Relaxed crystal structures

NaBiNi2O6 (P312), relaxed in r2SCAN+U:
{"group": "P312", "cell": {"a": 5.203, "c": 5.681}, "sites": [["Na", "1d", "1/3", "2/3", 0.5], ["Bi", "1a", 0, 0, 0], ["Ni", "1c", "1/3", "2/3", 0], ["Ni", "1e", "2/3", "1/3", 0], ["O", "6l", 0.3667, 0.0244, 0.1816]]}
